Relaxed structures: amorphous Si39Al30La19Ta12 oxynitride with 20% N

A learned potential made each cell by melting and quenching, and set its density. DFT then relaxed only the atoms.

A cell of the glass (Al9La5N10O40Si12Ta4), relaxed in r2SCAN:
80
Lattice="10.262 0 0 0 10.262 0 0 0 10.262" pbc="T T T"
N 9.606 9.141 0.441
Al 3.776 0.238 0.512
O 5.285 1.634 0.486
O 2.162 5.7 0.465
O 5.784 6.161 0.537
O 2.282 9.253 0.656
O 9.772 1.627 0.757
Si 2.862 4.284 0.876
O 1.961 3.019 1.192
O 9.593 3.931 1.18
La 7.564 5.273 1.616
La 4.168 7.492 1.635
O 7.257 0.193 1.702
Ta 9.09 0.064 1.862
Al 5.948 1.374 2.126
Al 0.471 2.66 2.1
O 6.911 3.046 2.071
O 4.178 0.495 2.319
O 3.522 4.715 2.345
O 1.254 1.244 3.017
O 9.187 1.957 3.22
O 5.927 7.032 3.206
O 2.472 7.346 3.213
Al 2.926 1.065 3.451
Si 7.75 2.727 3.474
O 1.095 4.111 3.474
O 9.524 9.486 3.451
Si 2.768 4.177 3.696
N 6.544 1.657 4.064
O 3.389 2.694 4.058
N 8.247 4.243 4.089
Al 10.048 4.356 4.642
O 6.769 9.136 4.618
Si 6.021 7.679 4.686
O 2.83 0.011 4.878
Ta 2.852 7.016 4.932
N 3.252 5.154 4.987
La 0.116 0.427 5.172
Si 6.704 0.395 5.209
N 4.445 8.126 5.335
Al 7.86 5.119 5.649
O 9.555 5.776 5.698
N 6.728 6.542 5.767
O 1.299 7.536 5.838
O 0.271 3.257 5.905
Si 3.938 9.688 5.934
O 5.216 0.491 5.985
La 4.854 3.403 5.991
O 7.944 0.592 6.232
O 7.501 3.797 6.84
O 1.64 1.45 7.033
O 9.767 8.877 6.984
Ta 10.226 6.995 7.144
O 3.183 3.524 7.364
Ta 1.304 3.503 7.468
Si 6.759 6.821 7.451
N 3.326 9.508 7.506
N 1.147 5.48 7.755
O 8.356 6.835 7.904
O 6.13 8.247 7.96
O 5.951 5.55 8.054
Si 2.349 0.529 8.174
Si 7.353 3.169 8.338
O 5.762 2.692 8.365
La 8.305 9.765 8.436
Al 4.462 8.519 8.611
O 8.322 1.916 8.842
O 0.98 10.25 8.918
O 0.302 3.161 9.022
O 3.747 6.872 8.954
Al 2.034 6.328 9.122
O 0.928 7.696 9.062
N 3.316 1.321 9.307
Al 4.92 5.539 9.427
Si 4.547 2.454 9.545
O 7.957 4.058 9.601
N 4.08 4.022 9.98
Si 0.906 9.076 10.049
Si 9.308 2.966 10.074
O 4.774 9.138 10.217

A cell of the glass (Al9La6N10O39Si12Ta3), relaxed in r2SCAN:
79
Lattice="10.253 0 0 0 10.253 0 0 0 10.253" pbc="T T T"
O 6.673 8.432 0.001
Si 1.472 6.768 0.388
O 4.088 3.313 0.513
Si 5.346 7.744 0.588
Al 5.573 2.416 0.744
O 5.486 0.672 0.756
La 1.761 3.393 0.915
O 4.988 6.187 0.923
N 0.059 6.009 1.049
O 7.572 5.839 1.328
O 2.227 7.499 1.674
O 5.12 8.412 2.085
Al 5.921 9.995 2.139
O 6.351 3.154 2.199
Al 7.404 4.592 2.467
N 9.149 4.082 2.736
Si 0.024 5.414 2.711
O 0.044 9.132 2.657
O 9.438 1.377 2.753
O 7.6 9.712 2.791
Al 1.66 8.607 2.979
N 1.596 4.726 3.056
La 3.957 6.319 3.07
O 2.716 9.962 3.163
Si 9.144 10.081 3.177
O 2.738 2.338 3.28
N 5.242 0.797 3.502
Si 9.212 2.707 3.696
Si 3.55 0.89 3.825
Al 6.062 2.412 3.832
O 9.802 6.5 3.811
O 6.565 5.264 3.875
Si 1.812 3.449 4.129
O 2.123 7.466 4.329
N 7.758 2.498 4.605
O 0.364 2.752 4.609
O 4.88 7.55 4.846
O 9.126 10.034 4.869
O 5.251 3.419 5.076
La 6.626 9.217 5.096
O 3.532 1.146 5.414
Al 9.337 6.478 5.475
O 2.51 3.813 5.555
Ta 6.877 5.079 5.705
O 7.609 6.926 5.679
O 1.422 9.387 5.816
Si 1.816 7.803 5.901
Al 3.895 2.752 5.967
O 8.832 4.832 5.96
Si 7.644 2.082 6.271
Ta 10.249 0.301 6.44
Si 4.7 7.349 6.452
O 6.667 0.821 6.577
N 0.41 7.057 6.622
O 5.327 5.808 6.728
O 1.465 1.442 6.98
N 9.145 1.831 6.968
O 6.997 3.449 7.032
N 3.119 7.557 7.002
O 5.658 8.479 7.116
La 0.338 3.669 7.337
O 3.78 2.58 7.72
O 9.787 9.368 7.8
Si 2.619 1.49 8.164
Si 0.043 7.805 8.154
O 3.232 0.029 8.493
Al 2.912 8.503 8.634
Al 7.534 3.603 8.76
O 8.987 7.126 8.797
La 5.935 10.125 8.821
O 6.863 5.2 9.13
La 4.529 4.974 9.182
O 1.709 2.232 9.263
N 9.245 4.093 9.266
N 1.298 7.867 9.307
O 6.524 2.445 9.522
O 4.253 8.106 9.661
O 2.365 5.478 10.094
Ta 8.647 5.754 10.057

A cell of the glass (Al9La5N10O40Si12Ta4), relaxed in r2SCAN:
80
Lattice="10.262 0 0 0 10.262 0 0 0 10.262" pbc="T T T"
O 7.258 6.531 0.014
O 3.524 8.643 0.134
O 9.642 5.512 0.513
Si 3.332 7.008 0.502
Al 0.135 7.159 0.721
O 3.639 1.033 0.846
Si 6.348 2.949 0.798
O 7.63 3.966 1.022
O 1.805 6.696 1.023
O 8.351 10.122 1.105
O 2.978 3.722 1.178
O 0.092 1.696 1.512
Al 3.188 9.73 1.515
O 1.484 9.562 1.684
N 4.495 6.849 1.765
La 7.108 8.149 1.826
La 0.776 3.888 1.855
Al 3.755 2.358 2.06
Ta 10.088 10.229 2.066
N 9.561 7.921 2.219
N 5.583 2.653 2.301
O 4.007 9.812 3.033
O 2.576 2.166 3.418
Ta 4.749 6.501 3.548
O 5.973 5.034 3.626
O 9.538 5.547 3.579
Si 6.121 3.4 3.746
Si 9.792 7.142 3.712
O 10.016 0.14 3.933
O 6.226 7.761 3.918
O 0.165 3.046 3.993
O 7.661 3.206 4.164
N 3.349 5.321 4.339
Al 9.103 4.089 4.489
Si 3.499 9.509 4.54
O 0.967 7.424 4.563
O 3.599 7.863 4.633
Ta 1.327 1.662 4.814
O 8.948 8.07 4.785
N 1.985 10.064 5.013
N 5.098 2.825 5.064
Al 0.365 9.091 5.225
Al 2.368 6.652 5.454
O 4.646 10.183 5.549
O 7.02 0.825 5.648
Ta 3.553 4.05 5.727
Si 5.49 1.334 5.847
La 7.05 8.79 5.872
O 9.16 4.382 6.178
O 1.741 5.089 6.178
O 10.108 1.436 6.345
N 2.338 2.513 6.272
O 2.983 7.269 7.023
N 0.008 9.133 7.049
Al 0.267 4.921 7.131
O 4.439 5.047 7.071
La 7.938 2.721 7.364
O 5.398 1.561 7.462
Si 10.167 0.435 7.67
O 0.122 6.468 7.791
O 8.106 7.76 7.782
Si 1.738 2.549 7.901
Si 4.074 6.477 7.886
O 5.448 7.414 7.896
Si 9.747 7.88 8.077
O 0.533 3.551 8.216
O 1.377 0.981 8.351
N 8.801 0.741 8.634
O 8.067 4.506 8.748
O 3.039 2.89 8.812
La 4.003 0.548 8.909
Al 6.827 7.61 8.933
N 3.648 5.963 9.449
O 9.942 8.21 9.66
O 6.718 9.265 9.663
Si 7.775 0.308 9.876
Al 3.735 4.16 9.877
O 5.353 3.593 9.989
O 6.794 1.574 10.229
Si 8.154 5.103 10.209

A cell of the glass (Al9La6N10O39Si12Ta3), relaxed in r2SCAN:
79
Lattice="10.253 0 0 0 10.253 0 0 0 10.253" pbc="T T T"
Al 0.991 0.847 0.195
Al 2.77 3.583 0.24
O 3.627 9.106 0.244
O 7.991 3.415 0.388
O 2.134 6.928 0.815
Si 9.035 4.585 0.898
O 9.616 0.342 0.955
Ta 5.466 8.796 1.051
Al 2.154 8.631 1.302
O 5.895 0.775 1.414
N 5.405 6.883 1.375
N 8.018 5.824 1.49
N 1.71 0.223 1.774
O 2.958 4.073 1.882
O 9.943 4.063 2.164
Si 0.127 10.004 2.349
O 0.499 8.385 2.361
O 6.898 8.77 2.434
Ta 7.09 6.814 2.724
O 3.499 8.705 2.692
Si 5.546 1.533 2.8
O 3.873 1.585 2.923
O 5.937 3.131 2.894
La 3.437 6.269 2.892
Al 2.937 0.071 3.141
Al 2.907 3.054 3.311
Si 0.326 4.139 3.665
O 1.255 5.493 3.802
O 5.919 5.62 3.805
N 9.826 0.231 3.874
N 1.244 2.724 3.977
O 5.999 0.759 4.103
O 8.311 7.4 4.116
Si 5.579 4.073 4.196
O 3.926 4.112 4.345
O 2.155 0.257 4.651
Si 0.8 1.175 4.672
La 0.283 7.524 4.68
O 9.446 4.381 4.85
La 7.578 9.723 4.908
O 6.151 3.569 5.565
O 2.829 7.12 5.562
O 0.396 1.389 6.231
O 6.493 8.316 6.44
O 8.048 1.494 6.46
Si 9.523 4.679 6.459
Al 7.1 2.918 6.823
O 9.568 6.284 6.793
O 1.154 8.683 6.82
La 3.05 4.852 6.854
Si 2.617 7.887 6.984
O 0.639 4.079 7.139
O 8.224 4.161 7.244
Si 9.449 1.157 7.283
O 3.768 2.826 7.337
N 3.872 8.748 7.741
N 9.202 9.882 7.923
O 2.178 6.722 8.04
Ta 5.816 7.809 8.038
O 4.967 6.088 8.106
O 6.219 2.426 8.305
Si 0.366 9.075 8.263
O 9.639 2.144 8.594
Si 4.597 2.32 8.578
Al 9.089 6.441 8.558
O 7.396 6.705 8.744
Al 0.497 3.6 8.904
O 4.129 0.865 9.05
Si 3.293 9.735 8.992
O 0.034 7.664 9.09
N 1.58 9.905 9.161
O 2.139 4.649 9.277
Al 1.363 6.282 9.61
N 6.229 9.012 9.612
N 9.909 5.13 9.729
La 7.7 1.021 9.942
O 4.408 3.267 9.915
La 6.2 5.07 10.031
O 1.406 2.506 10.14

A cell of the glass (Al10La6N10O41Si11Ta4), relaxed in r2SCAN:
82
Lattice="10.3515 0 0 0 10.3515 0 0 0 10.3515" pbc="T T T"
N 1.761 9.402 0.054
O 4.663 0.354 0.324
La 4.851 2.769 0.337
O 8.221 5.811 0.344
Si 9.887 5.796 0.286
Al 3.941 6.825 0.322
N 2.767 4.298 0.549
O 10.213 7.398 0.535
O 5.42 5.842 0.58
O 6.816 8.122 0.859
La 0.165 1.135 0.97
Si 6.852 6.465 1.027
Si 1.171 8.203 1.113
Al 3.206 10.111 1.089
N 2.402 7.045 1.469
O 0.203 5.06 1.613
O 8.342 0.487 1.795
O 8.958 2.984 1.896
O 2.45 1.097 2.031
Ta 2.347 5.256 2.149
O 6.286 2.368 2.171
Si 7.836 1.919 2.416
O 0.566 9.123 2.386
O 3.943 9.136 2.369
O 6.922 6.295 2.657
La 8.121 8.696 2.937
Al 10.11 3.925 2.997
O 3.985 5.265 3.155
O 0.553 2.256 3.345
Si 2.032 1.561 3.547
O 6.27 9.884 3.545
O 1.423 4.605 3.702
Si 4.843 9.108 3.711
Al 5.531 5.973 3.767
O 10.168 7.216 3.901
O 7.935 1.789 4.04
O 3.193 2.46 4.205
O 9.146 4.697 4.249
O 5.084 7.607 4.225
Al 0.663 8.879 4.158
O 1.613 0.259 4.488
La 5.635 1.875 4.67
Si 9.607 6.083 4.942
O 4.194 10.099 4.873
O 9.519 9.463 4.976
N 5.78 4.884 5.253
O 1.767 8.338 5.45
La 2.94 4.593 5.505
La 9.323 1.415 5.795
N 8.277 6.932 5.793
N 0.465 5.749 6.152
Ta 2.755 10.1 6.247
O 6.965 2.109 6.529
Ta 6.889 5.734 6.548
Al 9.155 8.476 6.514
Si 1.32 7.174 6.643
O 3.37 1.576 6.808
O 2.849 6.591 6.843
O 0.379 3.059 7.035
O 8.384 9.901 7.211
N 1.17 0.314 7.356
O 3.566 8.979 7.427
N 8.124 4.416 7.468
Al 10.014 4.692 7.561
O 5.649 6.671 7.589
N 0.267 8.035 7.641
Ta 1.818 2.088 7.898
Si 7.339 2.928 7.9
Al 4.057 7.349 8.037
O 2.651 3.969 8.105
O 8.474 1.844 8.528
Si 8.278 0.203 8.699
Al 0.761 9.406 8.769
O 6.109 3.117 8.91
O 3.084 6.262 9.227
N 0.396 5.111 9.277
O 6.9 10.174 9.338
Si 2.149 4.887 9.393
O 9.624 10.122 9.507
O 1.763 1.889 9.694
O 4.589 8.139 9.693
Al 5.76 9.323 10.273

A cell of the glass (Al8La6N10O40Si12Ta4), relaxed in r2SCAN:
80
Lattice="10.3159 0 0 0 10.3159 0 0 0 10.3159" pbc="T T T"
Si 5.414 1.92 0.055
N 4.361 3.378 0.078
Si 9.734 9.81 0.334
N 2.484 6.175 0.409
O 8.212 0.116 0.466
N 9.543 8.071 0.509
O 4.526 0.547 0.648
O 2.725 8.982 0.757
N 6.484 2.169 1.297
La 8.027 4.095 1.412
Ta 4.087 5.101 1.457
Si 2.484 7.526 1.478
O 0.306 0.027 1.61
Si 7.566 0.968 1.71
O 5.951 5.509 1.74
Si 9.893 7.516 2.116
O 8.869 1.829 2.228
O 3.913 7.121 2.202
O 9.448 5.944 2.329
La 6.21 7.89 2.275
La 3.783 1.822 2.637
N 1.205 7.742 2.601
O 1.377 2.62 2.711
O 7.012 10.256 2.837
N 3.404 4.266 2.911
Ta 0.162 1.234 3.098
O 8.793 8.288 3.061
O 8.685 3.785 3.858
O 1.699 0.072 4.009
O 5.566 1.789 4.026
Al 9.559 5.28 3.985
O 4.949 9.367 4.073
Al 1.903 3.702 4.16
Al 1.497 8.559 4.255
Al 6.317 0.187 4.537
O 9.281 0.513 4.462
Al 8.869 9.117 4.614
O 0.817 5.014 4.68
O 5.567 6.916 4.73
O 0.612 2.274 5.004
N 3.196 2.489 5.06
O 8.443 6.161 5.062
Si 4.573 8.155 5.101
O 0.03 8.365 5.281
N 2.891 8.048 5.353
O 7.358 9.302 5.448
Al 1.934 1.181 5.489
O 6.167 4.191 5.537
Al 6.75 5.89 5.549
Ta 5.041 2.687 5.736
La 8.732 2.656 5.785
O 6.279 1.216 6.212
O 4.845 8.689 6.646
N 1.94 0.089 6.99
La 9.85 6.755 6.951
O 6.98 6.284 7.245
Ta 2.897 8.776 7.218
O 4.427 3.03 7.532
N 8.821 4.356 7.659
O 0.396 2.475 7.965
La 6.533 9.698 8.017
O 1.936 7.35 8.175
Si 7.487 5.188 8.319
O 8.536 8.217 8.328
Al 1.125 0.955 8.489
O 3.62 5.286 8.503
O 0.908 5.082 8.588
Si 10.094 3.806 8.705
Si 4.601 4.004 8.808
O 3.989 9.338 8.814
O 6.202 4.398 8.874
O 5.992 1.35 9.002
Si 2.232 5.951 9.078
O 10.264 10.23 9.212
O 2.368 0.977 9.699
O 8.119 5.971 9.659
Si 8.215 7.615 9.805
Si 3.347 10.109 10.102
O 9.635 3.556 10.199
O 6.763 8.137 10.301
